Relaxed surfaces of RhPt2 (P-3m1)

Miller indices refer to the conventional cell with roughly a = 2.7 Å, c = 6.7 Å. A slab's termination, or an adsorbate's site, needn't be the most stable one. Unless it was free, the lattice is the bulk crystal's, which may come from another functional.

A (0001) slab (4 Pt and 2 Rh atoms), relaxed in r2SCAN+D3(BJ):
6
Lattice="2.7515 0 0 -1.3758 2.3829 0 0 0 25.4659" pbc="T T F"
Pt 1.376 0.794 7.146
Rh 0 0 9.37
Pt 0 1.589 11.567
Pt 1.376 0.794 13.899
Rh 0 0 16.096
Pt 0 1.589 18.32

A (01-11) slab (20 Pt and 10 Rh atoms), relaxed in r2SCAN+D3(BJ):
30
Lattice="2.7515 0 0 0 14.2692 0 0 0 23.3516" pbc="T T F"
Rh 1.376 0.775 7.226
Pt 0 3.124 7.169
Pt 1.376 5.544 7.166
Rh 0 7.91 7.226
Pt 1.376 10.259 7.169
Pt 0 12.678 7.166
Rh 0 1.592 9.403
Pt 0 6.374 9.423
Rh 1.376 8.727 9.403
Pt 1.376 13.508 9.423
Pt 1.376 3.923 9.468
Pt 0 11.057 9.468
Pt 0 0.051 11.651
Rh 1.376 2.388 11.676
Pt 0 4.724 11.701
Pt 1.376 7.185 11.651
Rh 0 9.522 11.676
Pt 1.376 11.859 11.701
Pt 1.376 0.852 13.884
Rh 0 3.183 13.949
Pt 1.376 5.536 13.928
Pt 0 7.987 13.884
Rh 1.376 10.318 13.949
Pt 0 12.671 13.928
Rh 1.376 4 16.125
Rh 0 11.135 16.125
Pt 0 1.651 16.183
Pt 0 6.366 16.185
Pt 1.376 8.785 16.183
Pt 1.376 13.5 16.185
